Trigonal Zn2Al2S2Se3 from first principles

Zn2Al2S2Se3 was derived from Mg2Al2S2Se3 (P-3m1; itself a constructed crystal) by replacing Mg by Zn.

Method
VASP relaxed the cell in HSE06+D3, with PBE PAW potentials (Al, S, Zn, Se), a 450 eV cutoff, Gaussian smearing of 0.02 eV, 25% exact exchange screened at 0.2 1/Å, and energies, forces and stresses corrected to twice the k-points along each axis by r2SCAN's change. That geometry also served for r2SCAN (GPAW). A copy was also relaxed with r2SCAN+D3(BJ) (our DFT code).

Computing times, on virtual CPUs of a shared AMD EPYC server
Method | k-points | One run
HSE06+D3 (VASP) | 4×4×1 | not given
r2SCAN+D3(BJ) (our DFT code) | 8×8×2 | 29 s on 1 CPU
r2SCAN (GPAW) | 8×8×2 | not given
MGGAC (VASP) | 8×8×2 | not given
HSEsol (our DFT code) | 4×4×1 | 34 s on 1 CPU
One run is the wall time to compute the 9-atom cell from scratch, at fixed geometry with those k-points, plus any analysis of its bands, orbitals and charges, which differs between methods. Semilocal runs correct the energies, forces and stresses of HSE06+D3 (VASP) for a coarse k-mesh, and a single run's time leaves them out.

The formation energy's elemental references include the S8 molecule. HSE06+D3 (VASP): In tests on layered crystals, this functional mostly had a layer's own lattice within 1%, but put the layers 2 to 3% too far apart. The HSE06+D3 k-mesh is coarse, which can put its gap about 0.05 eV off.

Structure
The crystal is trigonal (P-3m1). Its primitive cell in extended XYZ format, in Å:
9
Lattice="3.76 0 0 -1.88 3.2562 0 0 0 15.6048" pbc="T T T"
Zn 0 2.171 1.563
Zn 1.88 1.085 14.042
Al 0 2.171 10.649
Al 1.88 1.085 4.956
S 0 2.171 12.813
S 1.88 1.085 2.792
Se 0 0 0
Se 0 2.171 6.053
Se 1.88 1.085 9.552

Stability
At 0 K, HSE06+D3 finds it unstable, with imaginary vibration at the zone centre (down to 41i cm⁻¹).

Properties
Property | HSE06+D3 | r2SCAN+D3(BJ) | r2SCAN
Band gap (eV) | 1.29 | 0.86 | 0.86
Formation energy (eV/atom) | n/a | −0.922 | n/a
Volume per atom (Å³) | 21.23 | 20.97 | n/a
Harmonic-mean electron mass (m_e) | n/a | 0.304 | n/a

In HSE06+D3 the gap is indirect; the valence edge is mainly Se p. Local-orbital LDA in the program CP2K disagrees on the band gap, giving 0.29 eV. All-electron LDA (VWN) in the program FLEUR disagrees on the band gap, giving 0.36 eV.